Relaxed structures: Zn0.625Cd0.375S0.5625Se0.4375/AlAs0.6875P0.3125 on GaAs(110)

Each layer is strained to the substrate's lattice, and an alloy is one quasirandom cell.

A superlattice of the two layers (Al32As22Cd12P10S18Se14Zn20), relaxed in r2SCAN:
128
Lattice="7.9917 0 0 0 11.302 0 0 0 31.8535" pbc="T T T"
Zn 0.031 0.012 0.944
Zn 4.025 5.811 0.938
Cd 7.951 5.759 0.947
Zn 3.936 11.221 0.928
Se 2.1 4.216 0.958
S 1.985 9.839 0.994
Se 5.992 9.822 1.01
Se 5.891 4.114 1.082
Zn 2.029 8.416 2.93
Se 4.093 1.133 3.049
S 7.877 1.175 3.023
Cd 1.96 2.623 3.048
Zn 6.019 2.616 3.043
S 3.992 7.033 2.984
S 0.011 7.217 3.012
Zn 5.964 8.366 3.033
S 5.898 4.131 4.823
S 1.99 9.81 4.803
S 2.096 4.276 4.946
Zn 4.027 5.575 4.857
Zn 7.957 11.04 4.885
Cd 7.952 5.616 4.957
S 5.998 9.697 4.969
Zn 4.024 10.965 4.971
Cd 2.028 2.724 6.931
Cd 5.965 2.699 6.918
Zn 6.021 8.416 6.936
Se 0.013 1.044 6.978
Se 3.981 0.995 7
Se 4.114 6.889 6.967
S 7.904 7.098 6.986
Cd 2.017 8.482 6.974
Se 5.905 4.098 9.137
Se 2.074 4.248 9.051
Zn 4.035 5.676 9.127
Cd 7.931 5.742 9.094
Se 6 9.69 9.052
Zn 3.966 11.044 9.081
Zn 0.02 11.116 9.125
S 1.984 9.806 9.155
Zn 2.034 8.414 11.042
Se 4.097 1.127 11.079
S 7.875 1.161 11.06
Cd 1.954 2.623 11.106
Zn 6.026 2.611 11.077
S 3.993 7.038 11.051
S 0.015 7.217 11.127
Zn 5.966 8.362 11.127
S 5.903 4.133 12.847
Zn 4.029 5.543 12.885
S 1.99 9.802 12.908
Zn 7.954 11.023 12.928
S 2.097 4.264 13.018
Zn 4.033 10.955 13.017
Cd 7.954 5.605 13.067
S 6.008 9.676 13.081
Se 4.01 1.118 14.99
Se 7.984 1.146 14.956
Se 4.122 6.934 14.981
Cd 2.021 2.854 15.131
Cd 5.977 2.889 15.066
Cd 1.984 8.503 15.107
S 7.867 7.035 15.18
Zn 6.024 8.544 15.191
Al 4.011 5.753 17.124
Al 7.966 5.803 17.113
P 5.997 9.93 17.094
Al 4.056 11.28 17.114
Al 7.934 11.293 17.105
As 1.979 4.427 17.151
As 6.003 4.378 17.156
As 1.997 10.004 17.187
As 4.005 1.502 19.029
As 7.982 1.491 19.058
Al 1.994 2.927 19.07
Al 5.995 2.927 19.103
As 4.006 7.226 19.095
As 7.982 7.232 19.087
Al 5.997 8.665 19.104
Al 1.995 8.628 19.174
Al 3.996 0.049 21.024
Al 7.989 5.757 21.037
Al -0.001 0.067 21.089
As 2.002 4.341 21.071
As 5.992 4.348 21.086
Al 4.002 5.789 21.099
P 2.001 10.02 21.097
P 5.992 10.022 21.066
As 4.002 1.497 22.996
P 7.986 1.489 23.013
Al 1.955 2.871 23.027
Al 6.037 2.88 23.035
P 4.005 7.217 23.012
As 7.986 7.224 22.988
Al 2.043 8.591 23.001
Al 5.953 8.624 23.009
Al 7.95 0.093 24.948
Al 3.998 5.808 24.943
Al 4.041 0.068 24.974
As 2 4.36 24.971
As 5.994 4.358 24.994
Al 0.001 5.782 24.958
As 1.999 10.005 25.003
P 5.996 10.002 24.967
As 4.007 1.507 26.946
As 7.981 7.208 26.935
Al 5.999 8.661 26.949
As 7.984 1.495 26.974
Al 2.002 2.919 26.951
Al 5.993 2.94 26.996
As 4.008 7.205 26.976
Al 1.994 8.618 27.027
Al 3.996 0.047 28.905
As 2.001 4.343 28.944
Al 0.001 5.761 28.901
P 5.989 10.028 28.912
Al 0.003 0.067 28.99
As 5.992 4.343 29.011
Al 3.995 5.792 28.997
P 2.007 10.022 28.96
Al 1.971 2.804 30.847
As 0.011 7.292 30.766
Al 5.939 8.557 30.779
P 0.012 1.449 30.936
As 3.986 1.423 30.903
Al 6.023 2.777 30.905
P 3.991 7.208 30.905
Al 2.054 8.605 30.868
